Relaxed structures: amorphous Hf36Ti33Al31 oxide

A learned potential made each cell by melting and quenching, and DFT then relaxed it at 0 K.

A cell of the glass, with its volume free (Al10Hf13O65Ti12), relaxed in r2SCAN+rVV10:
100
Lattice="10.3909 0 0 0 10.3909 0 0 0 10.3909" pbc="T T T"
O 0.027 0.128 0.137
O 7.443 1.182 0.088
Hf 0.048 4.411 0.102
Ti 3.875 6.999 0.071
O 2.742 8.334 0.336
Ti 0.905 8.819 0.439
Ti 7.173 2.913 0.537
Al 8.533 10.122 0.497
O 9.608 6.165 0.581
Al 5.812 0.369 0.769
O 9.312 8.504 0.927
O 8.793 3.419 0.981
O 3.106 5.386 0.954
Al 6.441 6.06 1.128
O 6.96 9.457 1.132
Hf 4.097 3.502 1.201
O 5.969 4.402 1.177
O 5.093 7.163 1.445
O 5.467 1.992 1.497
Hf 0.659 1.437 1.709
O 2.713 2.134 1.862
O 0.933 4.577 2.045
O 9.079 0.601 2.123
O 0.905 7.719 2.087
O 4.756 9.919 2.094
O 1.772 10.219 2.284
O 7.354 6.777 2.375
Hf 9.361 6.975 2.564
Ti 2.486 5.571 2.756
Hf 6.294 8.559 2.81
Hf 3.67 0.839 3.063
O 3.707 4.282 3.167
O 0.16 2.337 3.428
O 9.13 5.074 3.397
O 8.395 8.659 3.435
Al 0.201 4.093 3.695
O 2.842 7.182 3.727
Ti 8.636 0.014 3.796
Hf 1.369 8.783 3.789
O 6.705 10.378 4.054
O 7.506 2.595 4.185
O 4.786 1.867 4.433
O 1.589 4.989 4.395
O 10.383 7.305 4.45
O 0.09 10.221 4.363
O 5.408 7.77 4.459
O 5.819 4.851 4.595
O 3.263 9.758 4.568
Hf 7.74 4.525 4.78
O 2.283 1.84 4.875
Hf 4.319 3.809 5.21
Al 3.768 7.948 5.169
Ti 6.649 1.494 5.273
O 7.786 6.592 5.255
O 10.04 3.612 5.422
Hf 0.277 1.657 5.481
Al 1.667 6.346 5.526
O 8.625 0.856 5.644
O 1.913 8.152 5.799
Al 2.922 0.581 5.887
Al 6.329 7.504 5.978
O 3.423 6.094 6.065
Ti 9.212 7.314 6.176
O 5.889 2.93 6.367
O 7.56 8.665 6.462
O 0.312 5.992 6.639
O 1.395 0.239 6.746
O 8.238 4.405 6.717
O 4.688 8.376 6.718
O 9.913 8.86 6.861
O 4.041 0.646 7.19
O 3.638 3.477 7.17
O 5.934 6.192 7.179
O 6.686 0.785 7.336
Ti 10.181 4.277 7.325
O 0.733 2.621 7.408
Ti 8.152 10.114 7.454
Al 4.24 6.782 7.618
Ti 1.221 8.822 7.623
O 8.661 6.738 7.965
Hf 5.116 2.162 8.133
O 2.69 7.838 8.09
O 9.528 0.821 8.216
Hf 7.248 5.135 8.297
Al 2.946 4.241 8.615
Hf 3.985 9.477 8.567
Ti 0.722 1.218 8.785
O 1.263 4.701 8.84
O 9.156 4.276 8.9
O 3.921 5.658 8.956
O 1.97 10.108 9.018
O 6.515 3.393 9.144
O 4.972 7.884 9.224
O 8.187 9.223 9.185
O 0.343 8.026 9.259
O 4.959 0.492 9.606
O 3.75 3.022 9.646
Ti 8.819 7.477 9.679
O 7.225 6.33 9.975
O 0.808 2.441 10.29

A cell of the glass, with its volume free (Al12Hf12O64Ti11), relaxed in r2SCAN+rVV10:
99
Lattice="10.5055 0 0 0 10.5055 0 0 0 10.5055" pbc="T T T"
O 7.396 7.428 0.116
Al 3.405 1.862 0.245
O 1.522 8.394 0.216
O 8.644 0.225 0.346
Hf 5.783 8.549 0.532
O 2.15 3.066 0.623
Ti 6.691 1.346 0.675
O 9.924 2.948 0.688
Al 8.408 3.964 0.834
O 2.579 5.986 0.823
O 3.849 8.398 0.998
O 4.998 2.38 1.068
Hf 0.5 6.405 1.239
O 7.014 4.895 1.548
O 9.509 7.888 1.561
Al 9.347 9.639 1.556
O 3.127 0.714 1.704
O 9.365 5.327 1.712
Al 0.833 3.2 1.812
O 0.444 10.142 2.018
O 7.447 2.41 2.14
O 4.706 5.618 2.131
Hf 7.907 6.708 2.123
Hf 2.283 9.326 2.093
O 6.089 0.302 2.382
O 1.192 4.82 2.4
O 6.351 8.159 2.441
Hf 5.619 3.85 2.532
Ti 3.011 5.454 2.704
O 1.649 7.439 2.719
Ti 4.423 0.9 3.01
O 8.646 10.302 3.025
O 0.718 2.132 3.145
O 3.497 3.7 3.234
O 4.083 9.634 3.542
Al 7.351 1.025 3.56
Hf 10.396 0.585 3.842
O 5.592 2.241 3.921
Al 5.775 8.992 3.919
O 8.143 6.966 4.056
O 1.575 9.661 4.094
O 3.232 6.338 4.382
O 8.732 1.711 4.524
O 3.356 1.465 4.592
O 5.445 4.625 4.624
Hf 1.537 7.59 4.746
O 6.527 10.348 4.822
O 0.532 5.833 4.866
Ti 4.178 3.148 5.023
Al 4.837 6.194 5.126
O 8.471 4.544 5.208
O 5.42 7.844 5.208
Hf 9.097 6.453 5.682
O 10.313 8.184 5.719
Hf 2.618 10.491 5.734
O 0.466 0.424 5.918
Ti 8.783 2.988 5.879
O 0.221 3.058 6.027
Al 1.066 4.615 6.021
O 2.753 8.47 6.072
O 2.804 4.273 6.176
O 7.257 2.032 6.596
O 4.658 2.808 6.789
Al 10.089 9.602 6.804
O 4.409 10.372 6.83
Hf 6.662 0.02 6.887
O 4.658 6.146 6.92
O 8.415 9.805 6.894
O 0.088 5.561 7.231
Hf 4.493 8.205 7.243
O 2.346 1.302 7.28
Al 0.683 1.908 7.335
O 8.023 6.594 7.359
Ti 4.076 4.477 7.739
O 8.652 3.591 7.773
O 6.185 8.784 7.991
Al 4.014 1.43 8.071
O 0.708 9.37 8.111
O 9.771 1.238 8.186
Ti 6.901 2.89 8.266
O 5.853 1.372 8.485
O 5.955 4.5 8.476
O 0.81 3.294 8.589
Ti 9.93 4.685 8.653
O 3.12 8.397 8.706
O 2.967 5.439 8.861
Hf 6.989 6.307 8.963
O 3.573 3.022 9.074
Ti 1.83 9.727 9.394
O 3.38 0.512 9.547
Al 2.029 4.105 9.676
O 5.079 7 9.688
O 8.422 5.105 9.775
Ti 9.799 1.403 9.985
O 0.59 5.303 10.027
O 7.612 2.621 10.069
Ti 3.277 7.137 10.116
O 0.865 0.627 10.206
O 6.057 10.357 10.442

A cell of the glass, with its volume free (Al10Hf13O65Ti12), relaxed in r2SCAN+rVV10:
100
Lattice="10.5928 0 0 0 10.5928 0 0 0 10.5928" pbc="T T T"
O 4.037 6.83 0.041
O 9.35 9.792 0.013
O 0.833 1.256 0.22
O 1.816 9.492 0.196
Al 2.089 2.614 0.259
O 3.28 3.969 0.449
O 9.008 4.336 0.595
O 7.001 10.3 0.73
O 5.425 2.419 0.845
Hf 10.023 2.633 0.945
Hf 8.592 6.249 0.984
O 7.233 7.806 1.033
O 1.453 5.882 1.324
Ti 5.42 6.814 1.3
O 10.055 7.931 1.412
Al 8.354 9.23 1.352
Ti 5.328 9.916 1.383
O 3.784 0.347 1.846
O 1.276 3.049 1.845
Al 2.226 9.986 1.833
O 6.649 5.547 1.978
O 8.917 1.608 2.076
O 4.942 8.34 2.346
Ti 5 1.975 2.486
Ti 0.678 7.091 2.544
Hf 2.445 4.509 2.58
O 4.205 5.888 2.583
O 2.228 8.321 2.582
O 9.658 5.813 2.737
O 6.047 0.48 2.926
O 8.42 9.817 2.953
O 1.434 0.166 3.143
O 4.103 3.484 3.124
O 6.524 2.927 3.342
Hf 7.813 1.334 3.635
Hf 5.698 4.75 3.719
O 1.895 6.207 3.873
Hf 3.591 7.415 3.933
O 9.341 3.175 4.177
Al 9.176 4.92 4.174
O 10.313 8.112 4.237
O 1.626 3.785 4.317
Al 9.046 9.329 4.463
O 7.561 5.394 4.637
O 5.485 6.772 4.584
O 3.856 1.409 4.85
Hf 2.309 0.157 4.851
Al 0.288 2.789 4.906
O 8.854 0.387 5.126
O 7.43 8.647 5.177
O 10.247 5.732 5.322
O 3.306 8.876 5.296
O 0.665 1.203 5.439
Ti 6.999 6.893 5.591
O 6.621 1.328 5.664
O 5.255 3.994 5.658
O 3.47 5.947 5.805
Hf 1.533 5.204 5.899
Ti 5.056 2.23 5.98
Ti 10.233 7.5 6.021
O 0.458 3.545 6.446
O 1.404 9.841 6.448
O 9.483 9.168 6.458
O 1.308 7.268 6.619
Hf 7.382 10.235 6.593
O 8.594 6.841 6.827
Ti 10.445 0.259 6.938
Al 2.554 8.564 6.989
O 5.378 9.98 7.116
O 6.162 6.623 7.275
Ti 4.432 5.941 7.358
O 8.705 0.721 7.704
O 4.358 1.918 7.661
O 1.649 5.002 7.959
O 3.623 7.433 8.026
O 0.716 1.609 8.138
Al 0.428 3.559 8.193
O 9.353 4.248 8.308
O 2.917 9.72 8.445
Ti 4.645 0.113 8.526
O 7.462 9.174 8.482
Hf 7.824 7.222 8.611
O 6.517 3.46 8.739
O 4.096 4.764 8.728
O 0.289 9.743 8.685
Ti 1.505 0.373 9.325
O 6.031 0.975 9.31
Ti 8.092 3.935 9.457
Hf 7.989 0.348 9.626
Hf 4.799 2.937 9.562
O 1.576 7.38 9.684
O 3.151 1.564 9.811
Hf 2.302 5.476 9.842
O 9.449 7.203 9.754
Al 3.167 8.35 9.811
O 0.971 3.71 9.925
O 7.304 5.756 9.898
O 8.763 2.162 9.976
Al 0.116 8.516 10.142
O 4.612 9.427 10.284

A cell of the glass, with its volume free (Al12Hf13O66Ti11), relaxed in r2SCAN+rVV10:
102
Lattice="10.5412 0 0 0 10.5412 0 0 0 10.5412" pbc="T T T"
O 3.473 10.324 0.046
O 3.653 2.428 0.08
O 6.581 10.157 0.12
O 0.791 2.456 0.293
O 8.725 3.312 0.334
Al 4.421 4.084 0.274
Al 9.16 5.086 0.351
O 4.928 5.898 0.387
Hf 5.167 1.092 0.467
O 2.574 4.653 0.746
Al 0.149 8.225 0.863
Al 6.406 6.491 1.09
O 7.599 5.25 1.179
Hf 2.969 6.72 1.163
O 1.032 9.742 1.266
Ti 7.176 3.32 1.41
Ti 0.09 0.861 1.482
O 10.434 5.027 1.521
Hf 7.81 8.952 1.467
O 6.892 1.543 1.729
O 3.721 8.487 1.721
O 5.387 3.932 1.871
Hf 1.239 3.545 2.014
O 1.226 7.186 1.961
O 9.291 7.554 1.96
Ti 2.854 9.991 1.977
O 4.326 0.747 2.259
O 1.748 1.343 2.348
O 9.174 10.397 2.306
O 6.463 7.511 2.489
O 9.988 2.399 2.661
O 3.002 3.37 2.978
O 3.725 6.321 3.172
Ti 10.272 6.459 3.154
O 6.891 9.792 3.359
Hf 7.973 0.936 3.495
O 7.572 3.016 3.59
Hf 4.477 4.524 3.576
O 8.813 5.412 3.839
Hf 3.229 1.555 3.927
O 0.74 4.622 3.943
O 2.763 10.062 3.887
Al 6.101 8.346 3.999
Hf 9.567 3.488 4.36
O 10.371 7.639 4.466
O 4.885 2.682 4.557
O 6.073 5.004 4.795
O 4.566 8.371 4.931
O 1.742 2.327 5.024
O 9.331 1.446 5.056
O 3.255 4.995 5.243
Al 7.671 5.772 5.155
Ti 3.477 6.914 5.211
O 7.094 7.516 5.206
Ti 6.525 3.152 5.297
O 6.933 1.17 5.465
O 2.044 7.939 5.585
Al 2.931 9.599 5.662
Al 0.214 8.805 5.769
O 8.073 4.038 5.924
Ti 1.706 4.301 5.93
O 9.022 9.49 5.868
O 4.045 0.463 5.997
O 1.199 10.297 5.953
O 10.455 3.503 6.237
Al 8.278 7.992 6.435
Al 8.496 0.556 6.499
O 8.811 6.309 6.47
Hf 0.886 1.591 6.733
Ti 5.582 0.929 6.949
O 5.876 2.767 7.148
O 1.077 5.606 7.129
O 3.715 6.65 7.073
O 2.307 3.169 7.255
O 0.034 8.132 7.45
Hf 9.448 4.746 7.596
O 2.812 9.169 7.642
O 7.072 10.527 7.617
O 9.68 1.192 7.714
Hf 1.855 7.349 8.048
O 8.07 8.175 8.153
O 6.444 5.319 8.316
O 8.288 3.272 8.442
O 5.289 8.373 8.514
O 1.907 1.183 8.576
Al 6.566 3.619 8.581
O 4.864 0.795 8.696
Hf 4.814 6.344 8.732
O 0.26 3.659 8.829
Ti 3.229 10.482 8.839
Al 9.597 7.78 9.03
O 3.903 4.438 9.063
Ti 6.753 9.07 9.111
Hf 2.244 3.214 9.329
O 9.292 5.938 9.332
Ti 9.648 2.271 9.504
O 3.083 7.06 9.666
O 0.711 7.611 9.787
O 6.081 3.064 10.229
O 9.22 8.835 10.448
O 9.576 0.803 10.48
O 6.94 7.702 10.512

A cell of the glass, with its volume free (Al10Hf12O63Ti12), relaxed in r2SCAN+rVV10:
97
Lattice="10.4473 0 0 0 10.4473 0 0 0 10.4473" pbc="T T T"
O 2.171 1.444 0.096
O 8.609 5.178 0.072
O 9.037 9.682 0.07
Al 6.301 2.46 0.353
O 2.929 4.702 0.438
Al 1.726 3.128 0.541
Ti 0.018 0.633 0.65
O 7.833 7.519 0.751
O 1.09 9.597 0.83
Hf 6.539 5.772 0.911
O 0.077 2.563 1.197
O 2.364 7.558 1.203
Al 5.366 8.846 1.21
O 4.814 2.069 1.287
O 5.028 7.124 1.279
Ti 3.385 6.05 1.614
O 4.07 9.982 1.601
Hf 9.034 4.089 1.738
Ti 8.366 8.941 1.732
O 7.48 2.649 1.892
O 9.074 0.421 2.087
O 2.335 3.012 2.267
Al 4.117 3.173 2.444
O 4.972 4.828 2.362
Hf 2.405 9.211 2.424
O 6.623 9.151 2.432
O 10.416 5.215 2.54
O 7.578 5.35 2.587
O 2.566 5.706 3.089
O 9.336 8.294 3.132
O 1.22 0.382 3.175
Ti 8.218 1.518 3.259
Ti 0.971 2.295 3.354
O 9.536 2.835 3.557
O 3.969 8.247 3.629
O 1.335 8.13 3.789
O 6.491 0.827 3.854
Hf 10.137 6.513 3.943
Ti 5.97 5.542 4.037
O 4.249 2.613 4.092
Hf 5.749 9.277 4.343
O 9.053 0.376 4.638
O 6.506 7.253 4.615
O 6.558 3.95 4.715
Hf 2.947 6.829 4.728
Hf 0.12 9.588 4.656
Ti 5.763 2.209 4.929
O 1.719 2.472 4.885
O 4.473 5.619 4.995
O 4.304 0.002 5.104
O 8.732 5.77 5.173
O 1.088 6.076 5.296
O 7.581 2.082 5.747
O 7.236 9.304 5.728
O 9.916 8.062 5.835
O 1.417 10.371 5.944
Hf 3.066 1.313 5.988
Al 8.054 0.401 6.181
Hf 8.039 4.084 6.305
Hf 7.92 7.388 6.349
O 2.594 7.858 6.445
O 4.885 2.138 6.583
O 6.922 5.768 7.029
O 9.67 3.467 7.083
O 9.475 0.125 7.231
Hf 0.861 6.905 7.184
O 1.635 4.985 7.393
O 1.631 1.976 7.465
O 5.062 8.322 7.635
Ti 0.783 0.282 7.745
O 7.052 0.51 7.713
O 3.331 0.208 7.821
Al 0.76 3.473 7.783
O 9.45 6.386 7.822
Al 6.066 1.943 7.893
O 6.854 3.495 7.87
Ti 3.373 8.811 7.902
O 4.301 4.835 8.31
O 7.92 8.334 8.339
O 1.082 8.979 8.342
Al 6.057 4.977 8.501
Ti 2.707 5.113 8.949
O 2.31 6.918 8.896
Al 6.249 8.235 8.909
Ti 8.403 0.255 9.068
O 10.257 1.006 9.326
O 5.207 1.8 9.367
O 6.341 6.524 9.409
O 1.22 3.811 9.45
Ti 8.926 6.827 9.588
O 3.235 9.09 9.754
O 7.695 1.558 10.008
Al 1.597 8.221 10.081
O 5.897 9.459 10.122
Hf 3.894 0.583 10.206
O 0.025 7.303 10.164
O 6.141 4.162 10.278

A cell of the glass, with its volume free (Al12Hf13O66Ti11), relaxed in r2SCAN+rVV10:
102
Lattice="10.5723 0 0 0 10.5723 0 0 0 10.5723" pbc="T T T"
O 6.581 8.886 0.119
O 3.881 9.754 0.155
O 4.802 5.948 0.535
O 7.367 6.484 0.507
Ti 0.84 8.412 0.697
O 2.115 3.376 0.798
Hf 4.054 4.054 0.779
O 6.663 0.649 0.952
Al 3.619 0.772 1.143
O 2.422 7.323 1.187
O 8.173 2.735 1.33
O 9.564 8.105 1.278
O 4.671 2.206 1.391
Al 6.436 2.348 1.768
Ti 6.171 9.601 1.828
O 5.93 4.155 1.983
O 2.235 1.242 2.221
Ti 6.42 5.891 2.17
O 5.734 7.804 2.35
O 0.954 9.336 2.267
Al 1.732 3.089 2.512
O 10.523 3.43 2.521
O 4.617 10.41 2.519
O 2.887 4.658 2.646
O 8.087 5.8 2.78
Ti 2.234 6.387 2.842
Al 8.969 2.172 2.886
O 0.444 6.447 2.909
O 9.797 0.587 3.073
O 7.523 9.444 3.057
Hf 9.584 9.045 3.172
O 7.142 1.781 3.307
Hf 9.742 5.036 3.617
Hf 1.246 0.383 3.785
O 5.851 6.098 4.157
O 2.86 7.328 4.209
O 1.829 2.465 4.349
Hf 6.674 7.94 4.344
Al 4.449 10.532 4.256
O 9.129 3.116 4.456
O 8.744 7.878 4.641
O 0.287 9.304 4.721
O 4.731 1.623 4.768
O 2.839 10.174 4.812
Al 6.479 2.039 4.886
O 0.637 4.77 5.049
O 5.259 9.189 5.026
O 6.581 3.745 5.216
O 8.681 5.496 5.404
O 3.346 4.636 5.57
O 0.458 0.954 5.687
Hf 0.08 2.88 5.798
Hf 3.306 2.552 5.937
Hf 5.249 5.219 5.9
Hf 3.095 8.343 5.933
O 7.148 1.098 6.135
Al 7.912 4.18 6.276
Al 1.789 5.182 6.3
O 7.039 7.628 6.368
Al 0.068 9.894 6.417
O 4.572 7.033 6.452
Ti 8.826 7.048 6.504
O 1.908 6.824 6.869
O 8.997 2.977 7.052
O 4.857 3.356 7.059
O 1.588 3.529 7.111
O 10.076 8.248 7.061
O 1.621 9.379 7.238
Al 8.253 1.353 7.369
O 6.811 5.115 7.386
O 10.062 5.729 7.398
O 3.384 1.402 7.528
Ti 5.707 8.374 7.531
O 4.155 9.369 7.533
O 9.514 0.152 7.569
Al 1.036 7.804 8.106
O 6.873 9.554 8.203
O 1.104 1.101 8.479
Ti 4.633 2.556 8.701
O 8.193 6.985 8.788
Hf 2.771 10.36 8.808
O 5.377 7.203 8.953
O 5.552 1.024 9.085
Ti 9.858 5.652 9.144
O 8.118 1.561 9.161
O 2.52 8.049 9.227
O 3.405 3.896 9.323
Ti 10.157 0.472 9.373
Hf 6.59 5.509 9.432
Hf 1.612 2.885 9.463
O 8.435 4.456 9.622
O 0.623 4.631 9.563
O 0.047 7.375 9.636
Ti 6.924 0.054 9.724
O 5.787 3.68 9.831
O 3.098 1.414 10.046
O 8.828 9.817 10.047
O 0.956 9.884 10.134
O 10.319 2.114 10.276
Al 8.717 2.864 10.272
Ti 8.314 8.005 10.346
Hf 4.026 7.757 10.455
